Relaxed structures from a DFT study of an O vacancy holding one H in amorphous In-Ga oxide (In:Ga = 3:1)

They can include metastable forms and reference structures, such as a clean host or a free molecule. Learned potentials proposed many of the starting structures, and made any amorphous part.

A periodic cell (Ga18HIn54O107, charge +1), relaxed in r2SCAN:
180
Lattice="13.272 0 0 0 13.272 0 0 0 13.272" pbc="T T T"
O 8.669 7.332 0.043
O 5.813 2.457 0.111
O 7.966 12.768 0.078
O 5.183 12.95 0.233
O 8.6 4.759 0.293
O 3.669 5.184 0.354
O 9.169 9.888 0.384
O 3.249 2.269 0.454
O 11.396 2.782 0.483
O 1.161 7.01 0.487
O 3.541 10.433 0.658
O 5.862 7.311 0.77
In 12.161 0.632 0.903
Ga 12.768 10.743 0.919
Ga 7.404 6.197 1.065
In 9.555 11.809 1.089
In 6.888 0.909 1.174
O 6.376 10.324 1.222
In 12.765 4.175 1.252
O 11.316 5.762 1.267
In 12.571 7.545 1.27
In 9.603 2.986 1.52
In 4.697 3.719 1.505
O 1.538 3.98 1.695
Ga 9.098 8.696 1.758
O 6.447 4.799 1.948
In 4.889 8.949 1.901
In 4.077 12.135 1.872
O 11.434 11.389 2.021
In 2.067 1.87 2.129
In 2.321 5.997 2.066
O 0.067 9.434 2.131
O 10.812 8.17 2.325
O 0.206 0.851 2.511
O 10.594 1.254 2.503
O 7.889 2.146 2.624
O 8.407 7.026 2.558
O 3.175 7.915 2.643
Ga 10.18 6.177 2.701
O 5.813 0.002 2.817
O 8.572 12.236 2.886
O 2.785 0.028 3.019
O 9.36 4.507 2.991
O 3.888 2.659 3.111
O 0.483 6.666 3.111
O 12.216 3.725 3.16
In 6.794 11.188 3.188
O 4.719 10.731 3.345
O 8.291 9.514 3.363
O 3.844 5.311 3.455
In 7.432 4.035 3.633
In 11.752 10.043 3.622
O 5.861 8.007 3.65
In 1.508 8.664 3.753
In 9.001 0.709 3.879
In 12.076 1.852 3.986
O 1.93 10.748 3.963
In 0.969 12.674 4.079
Ga 7.602 7.846 4.18
In 5.107 1.309 4.322
In 12.923 5.137 4.439
O 10.867 6.205 4.455
Ga 3.621 3.887 4.694
In 4.384 6.974 4.66
O 5.911 3.296 4.845
O 12.419 11.751 4.845
O 1.618 4.29 4.941
O 10.449 9.318 5.023
O 0.4 1.114 5.109
O 7.862 6.049 5.123
O 13.111 9.073 5.094
In 3.617 11.378 5.091
O 10.616 0.91 5.213
O 7.438 1.04 5.232
Ga 8.845 10.217 5.289
O 6.958 10.989 5.403
Ga 9.591 5.29 5.511
O 2.555 7.662 5.466
O 3.376 2.253 5.636
O 9.066 3.546 5.601
O 4.774 13.038 5.748
O 12.187 3.469 5.908
O 7.973 8.624 5.904
In 11.477 7.78 5.962
O 9.416 11.836 5.985
In 1.16 2.593 6.25
O 3.914 5.132 6.212
O 13.052 6.319 6.238
Ga 0.214 10.553 6.245
Ga 11.149 12.508 6.194
O 1.614 11.87 6.269
O 4.217 9.963 6.415
In 1.887 5.801 6.474
O 5.52 7.383 6.468
In 6.934 12.79 6.495
In 7.268 2.829 6.568
Ga 7.029 6.386 6.828
In 6.183 9.395 6.769
In 10.482 2.304 6.864
O 10.336 6.04 7.046
O 12.102 11.214 7.34
In 3.999 1.284 7.438
O 6.574 4.655 7.427
In 2.946 8.727 7.408
O 11.399 0.527 7.589
O 6.076 1.422 7.618
O 1.037 4.16 7.748
In 12.255 4.872 7.651
O 1.047 9.604 7.706
Ga 4.753 4.636 7.834
O 1.821 1.382 7.915
O 11.238 8.536 7.949
O 8.693 2.258 8.098
O 1.94 6.965 8.171
In 1.652 12.572 8.201
O 7.79 7.055 8.356
O 3.901 3.165 8.463
O 11.145 3.41 8.533
H 9.498 10.388 8.535
O 7.258 12.466 8.513
O 3.697 12.69 8.49
O 6.028 10.079 8.743
Ga 11.245 10.335 8.705
In 0.137 8.043 8.809
In 9.866 7.069 8.917
O 12.178 6.333 9.237
O 4.859 5.807 9.26
In 7.231 1.324 9.447
In 1.964 3.095 9.353
O 3.734 8.559 9.352
In 5.352 11.993 9.48
In 11.818 0.514 9.564
In 8.808 11.612 9.759
In 9.619 3.561 9.878
In 6.832 6.069 10.041
In 3.034 6.611 9.983
O 11.051 11.795 10.034
O 0.507 12.591 9.96
Ga 5.282 9.096 10.139
O 12.389 9.509 10.062
O 0.099 1.991 10.189
O 7.63 3.182 10.438
O 8.962 5.695 10.39
O 8.536 0.164 10.621
O 5.647 0.481 10.622
O 1.955 4.854 10.627
O 9.817 8.479 10.644
O 1.038 7.474 10.703
O 10.616 1.704 10.897
O 6.475 7.982 10.97
O 2.785 2.242 11.138
In 13.099 5.776 11.074
O 11.141 4.508 11.235
O 4.865 10.694 11.23
O 7.661 10.666 11.213
In 13.133 11.095 11.292
In 1.323 0.692 11.485
Ga 11.43 8.665 11.471
O 1.781 10.185 11.629
In 12.205 2.797 11.788
O 3.725 7.445 11.869
In 8.171 8.814 11.946
O 2.957 12.838 11.943
O 6.154 5.328 11.958
Ga 9.378 0.737 12.113
In 4.393 1.167 12.166
Ga 3.272 11.078 12.219
O 11.783 7.068 12.281
In 7.271 3.583 12.414
In 10.007 5.846 12.415
In 1.909 8.314 12.412
In 2.255 3.812 12.595
O 0.235 4.4 12.567
In 6.455 11.45 12.719
Ga 4.895 6.398 12.781
O 12.272 9.676 12.752
O 0.362 1.654 13.009
O 10.65 13.043 13.043
O 8.579 2.045 13.148
O 0.099 12.138 13.175

A periodic cell (Ga18HIn54O107, charge +1), relaxed in HSE06:
180
Lattice="13.272 0 0 0 13.272 0 0 0 13.272" pbc="T T T"
O 8.66 7.326 0.03
O 5.814 2.444 0.11
O 7.951 12.766 0.086
O 5.178 12.941 0.222
O 8.588 4.762 0.266
O 3.237 2.269 0.437
O 3.667 5.171 0.363
O 9.155 9.88 0.402
O 11.406 2.77 0.48
O 1.15 7.01 0.516
O 3.571 10.469 0.689
O 5.851 7.297 0.781
In 12.158 0.608 0.883
Ga 12.724 10.699 0.936
Ga 7.404 6.189 1.064
In 9.534 11.802 1.087
In 6.889 0.902 1.18
In 12.761 4.164 1.237
O 11.355 5.753 1.29
In 12.585 7.527 1.338
O 6.365 10.331 1.251
In 9.615 2.946 1.502
In 4.697 3.703 1.482
O 1.527 3.985 1.671
Ga 9.103 8.684 1.77
O 6.442 4.774 1.937
In 4.892 8.952 1.923
In 4.102 12.15 1.892
O 11.389 11.334 2.029
In 2.056 1.876 2.108
In 2.316 6.002 2.083
O 0.048 9.431 2.183
O 10.801 8.129 2.318
O 0.221 0.825 2.475
O 10.614 1.225 2.495
O 7.93 2.104 2.611
O 8.398 7.02 2.556
O 3.16 7.939 2.637
Ga 10.179 6.162 2.696
O 5.792 0.046 2.82
O 9.355 4.485 2.942
O 8.539 12.25 2.862
O 2.798 0.052 3.008
O 3.844 2.709 3.096
O 0.497 6.666 3.141
O 12.266 3.702 3.161
In 6.8 11.187 3.212
O 8.291 9.51 3.374
O 4.736 10.753 3.37
O 3.811 5.35 3.485
In 7.452 3.979 3.587
O 5.851 8.008 3.664
In 11.771 10.068 3.668
In 1.519 8.68 3.775
In 9.034 0.672 3.894
In 12.099 1.827 3.946
O 1.951 10.764 3.996
In 1.002 12.684 4.078
Ga 7.596 7.85 4.189
In 5.023 1.337 4.299
In 12.909 5.13 4.444
O 10.867 6.18 4.452
Ga 3.549 3.919 4.691
In 4.384 6.983 4.686
O 5.964 3.245 4.807
O 12.458 11.773 4.839
O 1.602 4.304 4.97
O 10.459 9.274 5.007
O 0.453 1.151 5.052
O 7.876 6.085 5.139
O 13.13 9.091 5.12
In 3.633 11.372 5.112
O 10.657 0.934 5.202
O 7.535 1.03 5.28
Ga 8.866 10.211 5.284
O 6.965 11.019 5.425
Ga 9.585 5.321 5.533
O 2.565 7.679 5.484
O 3.391 2.276 5.625
O 9.092 3.577 5.621
O 4.757 13.059 5.727
O 12.22 3.476 5.932
O 7.961 8.658 5.907
O 9.488 11.827 5.889
In 11.492 7.781 5.981
O 3.897 5.145 6.217
O 13.05 6.32 6.233
Ga 11.184 12.522 6.183
In 1.109 2.615 6.264
Ga 0.235 10.557 6.277
O 1.614 11.876 6.307
O 4.218 9.967 6.439
In 7.289 2.822 6.545
In 1.878 5.822 6.487
O 5.532 7.404 6.468
In 6.865 12.826 6.489
Ga 7.02 6.385 6.83
In 6.189 9.417 6.776
In 10.487 2.31 6.856
O 10.348 6.087 7.048
O 12.098 11.208 7.33
In 3.993 1.327 7.436
O 6.561 4.647 7.378
In 2.947 8.735 7.431
O 11.442 0.549 7.57
O 6.063 1.45 7.603
In 12.255 4.886 7.655
O 1.052 9.588 7.729
O 1.032 4.177 7.763
Ga 4.757 4.64 7.825
O 1.816 1.411 7.902
O 11.251 8.544 7.972
O 8.691 2.251 8.091
O 1.945 6.975 8.184
In 1.657 12.616 8.211
O 7.788 7.042 8.357
O 3.886 3.187 8.46
O 11.104 3.453 8.502
H 9.442 10.36 8.528
O 7.223 12.485 8.497
O 3.695 12.731 8.479
O 6.011 10.112 8.742
Ga 11.233 10.35 8.707
In 0.137 8.05 8.835
In 9.854 7.086 8.916
O 12.198 6.331 9.238
O 4.874 5.806 9.252
In 7.225 1.334 9.434
In 1.963 3.116 9.354
O 3.756 8.547 9.358
In 5.332 12.025 9.484
In 11.797 0.481 9.554
In 8.761 11.613 9.739
In 9.613 3.553 9.871
In 3.05 6.604 9.977
O 10.963 11.813 9.954
O 0.501 12.556 9.965
In 6.829 6.099 10.054
Ga 5.293 9.123 10.138
O 12.395 9.543 10.085
O 0.082 1.97 10.166
O 7.646 3.168 10.446
O 8.957 5.706 10.376
O 8.493 0.156 10.623
O 5.613 0.522 10.593
O 1.973 4.861 10.631
O 9.831 8.482 10.648
O 1.025 7.46 10.714
O 10.613 1.674 10.879
O 6.487 8.007 10.963
O 2.771 2.247 11.132
In 13.082 5.763 11.076
O 11.115 4.473 11.234
O 4.875 10.716 11.232
O 7.668 10.665 11.236
In 13.248 11.038 11.329
In 1.321 0.705 11.445
Ga 11.447 8.648 11.473
O 1.849 10.14 11.665
In 12.189 2.772 11.772
O 6.148 5.321 11.948
O 3.714 7.403 11.873
In 8.192 8.816 11.943
O 2.935 12.834 11.927
Ga 9.364 0.724 12.098
In 4.38 1.154 12.163
O 11.754 7.028 12.247
Ga 3.303 11.09 12.253
In 7.266 3.574 12.409
In 9.979 5.84 12.38
In 1.908 8.262 12.414
O 0.231 4.366 12.538
In 2.256 3.822 12.586
In 6.462 11.435 12.745
Ga 4.894 6.379 12.793
O 12.336 9.6 12.767
O 0.322 1.601 12.963
O 8.582 2.042 13.134
O 10.624 13.037 13.056
O 0.069 12.078 13.19

A periodic cell (Ga18HIn54O107, charge +1), relaxed in r2SCAN:
180
Lattice="13.272 0 0 0 13.272 0 0 0 13.272" pbc="T T T"
O 5.811 2.471 0.132
O 8.652 7.326 0.084
O 7.97 12.722 0.198
O 8.585 4.741 0.286
O 5.203 12.965 0.275
O 3.26 2.286 0.447
O 3.661 5.2 0.354
O 9.177 9.881 0.417
O 11.408 2.755 0.511
O 1.139 7.006 0.493
O 3.536 10.426 0.688
O 5.86 7.289 0.785
In 12.184 0.599 0.926
Ga 12.801 10.726 0.94
Ga 7.391 6.16 1.086
In 6.875 0.921 1.176
In 12.539 7.554 1.243
O 6.357 10.325 1.242
In 9.577 11.789 1.163
In 12.757 4.185 1.258
O 11.305 5.748 1.28
In 9.597 2.952 1.502
In 4.681 3.742 1.511
O 1.528 3.992 1.676
Ga 9.093 8.647 1.754
In 4.883 8.933 1.915
In 4.084 12.114 1.886
O 6.441 4.775 1.988
In 2.025 1.87 2.065
In 2.302 6.009 2.059
O 11.477 11.391 2.051
O 0.069 9.412 2.166
O 10.803 8.15 2.337
O 10.603 1.242 2.537
O 0.227 0.826 2.551
O 7.91 2.102 2.625
O 8.4 6.975 2.576
Ga 10.171 6.135 2.713
O 3.16 7.918 2.653
O 5.852 13.262 2.859
O 9.355 4.46 2.989
O 2.859 0.075 3.065
O 3.796 2.705 3.094
O 0.473 6.662 3.126
O 8.7 12.091 3.08
O 12.24 3.71 3.172
In 6.799 11.199 3.188
O 8.237 9.447 3.357
O 4.734 10.719 3.376
O 3.806 5.313 3.462
In 11.779 10.03 3.634
In 7.43 3.968 3.653
O 5.83 7.96 3.653
In 1.488 8.648 3.763
In 9.009 0.699 3.888
O 1.933 10.749 3.925
In 12.071 1.848 4.011
In 1.005 12.676 4.105
Ga 7.562 7.763 4.173
In 4.882 1.274 4.252
In 12.898 5.15 4.443
O 10.842 6.192 4.471
Ga 3.52 3.895 4.689
In 4.357 6.953 4.681
O 5.914 3.163 4.828
O 12.46 11.725 4.89
O 1.574 4.281 4.969
O 10.437 9.319 4.996
O 7.835 5.996 5.129
O 13.102 9.062 5.135
In 3.597 11.312 5.105
O 10.641 0.828 5.247
O 0.347 1.056 5.178
Ga 8.796 10.126 5.176
O 7.608 0.975 5.369
O 7.042 10.995 5.439
Ga 9.577 5.269 5.53
O 2.538 7.665 5.487
O 3.321 2.243 5.627
O 9.07 3.522 5.616
O 4.708 13.025 5.721
O 12.166 3.441 5.914
O 7.958 8.567 5.886
In 11.437 7.788 6.002
O 3.883 5.124 6.205
O 9.583 11.679 6.17
Ga 11.357 12.569 6.241
In 1.095 2.581 6.282
O 13.02 6.316 6.25
Ga 0.222 10.522 6.303
O 1.646 11.83 6.278
In 1.852 5.798 6.5
O 5.509 7.358 6.482
O 4.251 9.947 6.45
In 6.725 12.818 6.506
In 7.259 2.777 6.573
Ga 7.015 6.351 6.838
In 6.211 9.355 6.815
In 10.462 2.277 6.882
O 10.306 6.044 7.059
H 9.415 11.454 7.105
O 6.554 4.62 7.41
In 2.959 8.704 7.431
O 12.156 11.235 7.434
In 3.97 1.322 7.458
O 11.482 0.567 7.631
O 6.041 1.411 7.647
In 12.22 4.877 7.663
O 1.07 9.589 7.74
O 0.999 4.156 7.769
Ga 4.738 4.642 7.829
O 1.81 1.377 7.925
O 11.153 8.591 7.963
O 8.691 2.227 8.116
O 1.921 6.959 8.191
In 1.705 12.548 8.211
O 7.763 7.054 8.36
O 3.864 3.191 8.462
O 11.127 3.408 8.537
O 7.222 12.429 8.484
O 3.749 12.701 8.479
In 0.107 8.062 8.834
O 6.045 10.038 8.781
Ga 11.168 10.422 8.816
In 9.842 7.091 8.936
O 12.148 6.348 9.239
O 4.848 5.812 9.254
In 1.942 3.094 9.371
O 3.728 8.55 9.373
In 7.287 1.232 9.463
In 5.362 11.967 9.515
In 11.897 0.529 9.612
In 8.812 11.437 9.673
In 9.608 3.539 9.89
In 3.02 6.606 9.997
O 0.685 12.611 9.997
In 6.813 6.068 10.051
O 12.357 9.482 10.092
O 0.112 2.014 10.239
Ga 5.268 9.08 10.181
O 11.36 11.87 10.257
O 7.629 3.112 10.441
O 8.932 5.67 10.387
O 8.587 0.018 10.612
O 1.947 4.851 10.637
O 5.695 0.435 10.682
O 1.021 7.46 10.712
O 9.797 8.412 10.722
O 10.61 1.701 10.91
O 6.45 7.956 11.015
O 2.809 2.241 11.139
In 13.071 5.768 11.075
O 11.123 4.5 11.247
O 7.615 10.644 11.229
O 4.837 10.682 11.25
In 13.123 11.132 11.296
In 1.361 0.698 11.526
Ga 11.428 8.662 11.508
O 1.765 10.191 11.65
In 12.192 2.791 11.821
O 3.708 7.451 11.882
O 6.134 5.302 11.957
In 8.146 8.816 11.988
Ga 9.401 0.681 12.088
O 2.977 12.847 12.061
In 4.413 1.17 12.18
Ga 3.256 11.072 12.247
O 11.767 7.046 12.3
In 7.271 3.558 12.398
In 9.975 5.853 12.398
In 1.876 8.315 12.414
In 2.253 3.826 12.591
O 0.222 4.392 12.565
In 6.458 11.463 12.735
Ga 4.895 6.404 12.774
O 12.331 9.604 12.811
O 0.397 1.654 13.065
O 8.574 1.999 13.126
O 10.64 13.037 13.107
O 0.117 12.135 13.222

A periodic cell (Ga18HIn54O107, charge +1), relaxed in HSE06:
180
Lattice="13.272 0 0 0 13.272 0 0 0 13.272" pbc="T T T"
O 5.812 2.46 0.125
O 8.641 7.321 0.066
O 7.952 12.714 0.201
O 8.576 4.745 0.26
O 5.204 12.962 0.266
O 3.249 2.288 0.436
O 3.658 5.187 0.36
O 9.141 9.876 0.435
O 11.419 2.747 0.508
O 1.133 7.024 0.515
O 3.561 10.459 0.702
O 5.845 7.281 0.79
In 12.191 0.582 0.908
Ga 12.751 10.691 0.951
Ga 7.386 6.157 1.076
In 6.876 0.913 1.172
In 9.553 11.781 1.162
In 12.758 4.169 1.253
O 11.343 5.735 1.306
In 12.544 7.537 1.286
O 6.338 10.333 1.273
In 9.609 2.925 1.486
In 4.679 3.727 1.488
O 1.522 3.994 1.663
Ga 9.086 8.636 1.761
In 4.877 8.937 1.936
In 4.104 12.126 1.896
O 6.434 4.756 1.97
In 2.029 1.877 2.062
In 2.295 6.017 2.068
O 11.429 11.341 2.065
O 0.041 9.408 2.204
O 10.781 8.106 2.323
O 0.24 0.816 2.523
O 10.622 1.241 2.543
O 7.936 2.072 2.607
O 8.383 6.971 2.569
O 3.142 7.938 2.65
Ga 10.169 6.13 2.707
O 5.838 0.015 2.854
O 9.349 4.447 2.946
O 2.861 0.087 3.049
O 3.785 2.734 3.084
O 0.485 6.663 3.145
O 8.673 12.111 3.061
O 12.286 3.692 3.179
In 6.795 11.208 3.206
O 8.23 9.445 3.368
O 4.737 10.74 3.395
O 3.774 5.341 3.484
In 7.444 3.935 3.608
O 5.812 7.956 3.662
In 11.79 10.053 3.676
In 1.488 8.659 3.779
In 9.036 0.691 3.888
In 12.09 1.835 3.997
O 1.936 10.763 3.961
In 1.019 12.682 4.101
In 4.853 1.292 4.238
Ga 7.548 7.763 4.173
In 12.89 5.149 4.443
O 10.842 6.172 4.467
Ga 3.474 3.916 4.685
In 4.347 6.959 4.701
O 5.977 3.116 4.797
O 12.476 11.743 4.899
O 1.56 4.289 4.992
O 10.435 9.289 4.984
O 0.396 1.085 5.135
O 7.848 6.021 5.137
In 3.606 11.318 5.121
O 10.672 0.832 5.246
O 13.106 9.079 5.155
Ga 8.795 10.11 5.181
O 7.699 0.96 5.412
O 7.045 11.011 5.449
Ga 9.574 5.289 5.543
O 2.537 7.671 5.498
O 3.344 2.263 5.617
O 9.095 3.541 5.628
O 4.717 13.035 5.698
O 12.187 3.434 5.932
O 7.93 8.584 5.89
In 11.444 7.791 6.017
O 3.867 5.132 6.208
O 13.014 6.311 6.244
O 9.607 11.649 6.158
Ga 11.36 12.57 6.25
In 1.07 2.597 6.29
Ga 0.23 10.528 6.334
O 1.645 11.83 6.318
In 1.843 5.809 6.509
O 5.513 7.368 6.479
O 4.234 9.94 6.454
In 6.724 12.839 6.499
In 7.284 2.777 6.555
Ga 7.011 6.356 6.834
In 6.194 9.369 6.811
In 10.464 2.278 6.88
O 10.316 6.073 7.057
H 9.423 11.444 7.089
In 3.986 1.359 7.448
O 6.544 4.618 7.365
In 2.947 8.707 7.444
O 12.142 11.228 7.437
O 11.483 0.571 7.637
O 6.05 1.43 7.626
In 12.223 4.88 7.661
O 1.058 9.558 7.75
O 0.996 4.165 7.776
Ga 4.745 4.65 7.818
O 1.824 1.405 7.911
O 11.152 8.588 7.978
O 8.692 2.232 8.113
O 1.928 6.958 8.198
In 1.733 12.593 8.217
O 7.764 7.038 8.36
O 3.864 3.207 8.457
O 11.098 3.438 8.514
O 7.202 12.444 8.479
O 3.768 12.74 8.459
O 6.024 10.065 8.768
Ga 11.17 10.432 8.841
In 9.833 7.101 8.929
In 0.106 8.053 8.854
O 4.862 5.81 9.249
O 12.166 6.336 9.24
In 1.952 3.111 9.367
O 3.74 8.538 9.371
In 7.293 1.237 9.452
In 5.354 11.996 9.516
In 11.904 0.519 9.61
In 8.778 11.437 9.668
In 9.611 3.535 9.887
In 3.033 6.598 9.991
O 0.727 12.597 9.999
In 6.81 6.099 10.06
O 12.361 9.476 10.108
O 0.11 2.008 10.218
Ga 5.269 9.107 10.173
O 11.416 11.873 10.267
O 8.929 5.676 10.373
O 7.658 3.092 10.457
O 8.583 0.017 10.606
O 1.966 4.851 10.639
O 5.678 0.471 10.654
O 1.014 7.438 10.717
O 9.801 8.405 10.725
O 10.623 1.684 10.902
O 6.455 7.982 11.001
O 2.809 2.249 11.134
In 13.058 5.757 11.08
O 7.604 10.643 11.247
O 4.827 10.702 11.241
O 11.108 4.477 11.25
In 13.143 11.123 11.308
In 1.373 0.712 11.492
Ga 11.435 8.638 11.51
O 1.768 10.177 11.694
In 12.191 2.778 11.811
O 3.69 7.419 11.883
O 6.133 5.304 11.95
In 8.157 8.818 11.981
Ga 9.402 0.681 12.079
O 2.967 12.853 12.057
In 4.41 1.161 12.176
O 11.747 7.013 12.287
Ga 3.255 11.081 12.264
In 7.267 3.554 12.395
In 9.951 5.85 12.366
In 1.868 8.287 12.403
O 0.225 4.371 12.549
In 2.256 3.832 12.583
Ga 4.888 6.392 12.781
O 12.326 9.567 12.822
In 6.454 11.443 12.762
O 0.365 1.614 13.016
O 8.575 1.997 13.119
O 10.614 13.044 13.134
O 0.076 12.094 13.242

A periodic cell (Ga18HIn54O107, charge +1), relaxed in r2SCAN:
180
Lattice="13.272 0 0 0 13.272 0 0 0 13.272" pbc="T T T"
O 8.629 7.364 0.02
O 5.848 2.38 0.128
O 9.301 9.843 0.166
O 5.23 12.909 0.229
O 8.587 4.779 0.306
O 3.667 5.153 0.358
O 3.257 2.25 0.452
O 11.399 2.743 0.524
O 1.153 6.967 0.486
O 5.853 7.275 0.799
O 3.574 10.455 0.791
In 9.588 11.767 0.825
In 12.161 0.618 0.943
Ga 12.769 10.731 0.923
Ga 7.387 6.166 1.102
O 6.424 10.332 1.138
In 7.014 0.792 1.17
O 11.303 5.737 1.237
In 12.556 7.529 1.221
In 12.763 4.16 1.269
In 4.704 3.647 1.48
In 9.627 2.921 1.588
Ga 9.102 8.625 1.559
O 1.534 3.962 1.672
O 6.432 4.739 1.945
In 4.963 8.964 1.926
O 11.383 11.373 1.974
In 4.197 12.15 1.951
In 2.043 1.841 2.1
In 2.34 5.971 2.069
O 0.052 9.414 2.12
O 10.809 8.165 2.24
O 8.378 12.55 2.313
O 8.425 6.952 2.54
O 0.207 0.826 2.566
O 10.598 1.187 2.585
O 3.211 7.909 2.621
O 7.922 2.1 2.653
Ga 10.161 6.145 2.676
O 5.799 0.079 2.824
O 2.802 0.019 3.03
O 9.369 4.466 3.016
O 3.819 2.681 3.107
O 0.477 6.635 3.081
O 8.303 9.45 3.062
In 7.027 11.158 3.117
O 12.217 3.66 3.165
O 4.939 10.753 3.428
O 3.816 5.32 3.489
In 7.434 3.945 3.611
In 11.708 9.991 3.56
O 5.903 7.999 3.658
In 1.515 8.617 3.709
In 8.92 0.518 3.909
O 1.959 10.688 3.928
In 12.007 1.801 4.053
Ga 7.678 7.983 4.14
In 1.009 12.654 4.08
In 5.026 1.337 4.301
In 12.901 5.114 4.407
O 10.881 6.203 4.42
In 4.399 6.989 4.647
Ga 3.578 3.885 4.699
O 5.857 3.326 4.828
O 1.563 4.244 4.938
O 10.381 9.242 4.93
O 12.416 11.666 4.889
O 8.223 11.781 4.894
O 13.102 9.052 5.041
In 3.647 11.325 5.094
O 0.258 0.981 5.22
O 7.924 6.244 5.182
O 10.518 0.72 5.31
O 7.393 1.1 5.264
O 2.525 7.575 5.432
Ga 9.575 5.35 5.498
O 3.294 2.243 5.632
O 9.014 3.619 5.623
Ga 9.119 10.355 5.673
O 4.686 13.07 5.72
O 7.86 8.983 5.821
O 12.115 3.41 5.887
In 11.517 7.783 5.928
Ga 0.378 10.527 6.136
In 1.073 2.551 6.242
O 3.884 5.101 6.234
O 13.037 6.283 6.209
O 1.743 11.878 6.166
O 4.157 9.809 6.335
H 6.299 11.068 6.272
Ga 11.423 12.589 6.342
In 6.77 12.8 6.431
In 1.859 5.747 6.467
O 5.505 7.357 6.5
In 7.207 2.828 6.554
Ga 7.007 6.357 6.84
In 10.403 2.312 6.867
In 6.103 9.342 6.926
O 10.351 6.136 7.017
O 10.099 11.261 7.012
In 3.884 1.237 7.434
O 6.542 4.644 7.44
In 2.944 8.599 7.39
O 12.694 11.513 7.513
O 11.554 0.684 7.632
O 5.967 1.439 7.61
In 12.222 4.89 7.638
O 1.086 9.516 7.605
O 0.965 4.126 7.745
Ga 4.711 4.591 7.847
O 1.717 1.352 7.913
O 11.293 8.687 7.867
O 8.626 2.261 8.08
In 1.432 12.548 8.136
O 1.889 6.896 8.184
O 7.779 7.088 8.341
Ga 11.367 10.506 8.42
O 3.823 3.134 8.462
O 11.033 3.502 8.495
O 7.154 12.484 8.481
O 3.525 12.648 8.503
In 0.127 8.087 8.816
In 9.872 7.086 8.904
O 5.918 10.059 8.853
O 12.12 6.399 9.215
O 4.841 5.758 9.274
In 7.12 1.377 9.42
In 1.897 3.069 9.364
O 3.693 8.492 9.358
In 5.222 11.979 9.459
In 11.765 0.513 9.625
In 8.685 11.745 9.678
O 10.754 11.745 9.696
In 9.574 3.57 9.897
In 6.815 6.036 10.045
In 3.006 6.552 9.981
O 12.427 9.633 10.024
O 0.384 12.613 10.057
O 0.084 2.011 10.236
Ga 5.189 9.053 10.23
O 7.581 3.222 10.448
O 8.947 5.731 10.394
O 8.578 0.335 10.473
O 9.831 8.557 10.512
O 5.595 0.446 10.607
O 1.899 4.84 10.63
O 1.005 7.479 10.711
O 10.621 1.753 10.899
O 6.452 7.95 10.978
O 2.774 2.234 11.15
In 13.041 5.792 11.069
O 7.651 10.653 11.081
O 11.126 4.519 11.242
O 4.84 10.673 11.286
Ga 11.427 8.752 11.395
In 0.09 11.011 11.35
In 1.313 0.701 11.523
O 1.931 10.12 11.68
In 12.196 2.808 11.829
In 8.186 8.809 11.823
O 3.752 7.411 11.854
O 6.141 5.294 11.964
O 2.937 12.824 11.993
Ga 9.334 0.754 12.067
In 4.399 1.142 12.197
O 11.716 7.13 12.232
In 9.989 5.852 12.429
In 1.939 8.24 12.422
Ga 3.329 11.096 12.361
In 7.267 3.566 12.458
In 2.227 3.799 12.604
O 0.203 4.42 12.575
In 6.466 11.435 12.628
O 12.349 9.66 12.723
Ga 4.901 6.363 12.801
O 10.721 13.088 12.926
O 8.018 12.781 13.011
O 0.385 1.665 13.075
O 8.614 2.051 13.177
O 0.155 12.119 13.217
